Relaxed structures from a DFT study of the reaction CCHCHCCHC* → CHCCHCHC* + C* on Rh(111) precovered with 4.0 N per nm²

They can include metastable forms and reference structures, such as a clean host or a free molecule. Learned potentials proposed many of the starting structures, and made any amorphous part.

A slab (N4Rh64), relaxed in rev-vdW-DF2 with the first 32 atoms held:
68
Lattice="10.7803 0 0 -5.3901 9.336 0 0 0 25" pbc="T T F"
Rh 0 1.556 6
Rh 2.695 1.556 6
Rh 5.39 1.556 6
Rh 8.085 1.556 6
Rh -1.347 3.89 6
Rh 1.347 3.89 6
Rh 4.043 3.89 6
Rh 6.738 3.89 6
Rh -2.695 6.224 6
Rh 0 6.224 6
Rh 2.695 6.224 6
Rh 5.39 6.224 6
Rh -4.043 8.558 6
Rh -1.348 8.558 6
Rh 1.348 8.558 6
Rh 4.043 8.558 6
Rh 1.347 0.778 8.2
Rh 4.043 0.778 8.2
Rh 6.738 0.778 8.2
Rh 9.433 0.778 8.2
Rh 0 3.112 8.2
Rh 2.695 3.112 8.2
Rh 5.39 3.112 8.2
Rh 8.085 3.112 8.2
Rh -1.347 5.446 8.2
Rh 1.347 5.446 8.2
Rh 4.043 5.446 8.2
Rh 6.738 5.446 8.2
Rh -2.695 7.78 8.2
Rh 0 7.78 8.2
Rh 2.695 7.78 8.2
Rh 5.39 7.78 8.2
Rh 10.773 0.004 10.325
Rh 6.74 2.332 10.325
Rh 0.001 4.674 10.339
Rh 1.343 6.998 10.339
Rh 2.688 0.005 10.365
Rh 8.087 0.002 10.386
Rh 1.338 2.328 10.377
Rh 4.049 2.341 10.362
Rh 9.432 2.331 10.386
Rh -2.687 4.663 10.383
Rh 2.675 4.679 10.362
Rh 5.387 4.659 10.362
Rh -1.336 6.995 10.388
Rh 4.043 7.013 10.377
Rh 6.73 7.005 10.365
Rh 0.008 9.331 10.383
Rh 2.742 1.578 12.538
Rh 3.998 3.915 12.531
Rh 5.394 6.172 12.538
Rh -2.733 6.251 12.542
Rh -1.39 8.577 12.542
Rh 5.33 1.537 12.625
Rh 0.006 1.553 12.612
Rh 8.059 1.571 12.607
Rh 1.376 3.831 12.614
Rh -1.376 3.873 12.602
Rh 6.724 3.951 12.626
Rh 2.76 6.228 12.614
Rh -3.98 8.521 12.621
Rh 1.348 8.591 12.602
Rh 4.048 8.553 12.612
Rh -0.009 6.229 12.728
N 6.69 2.362 13.661
N -0.008 4.525 13.69
N 1.468 7.08 13.69
N -5.349 9.312 13.658
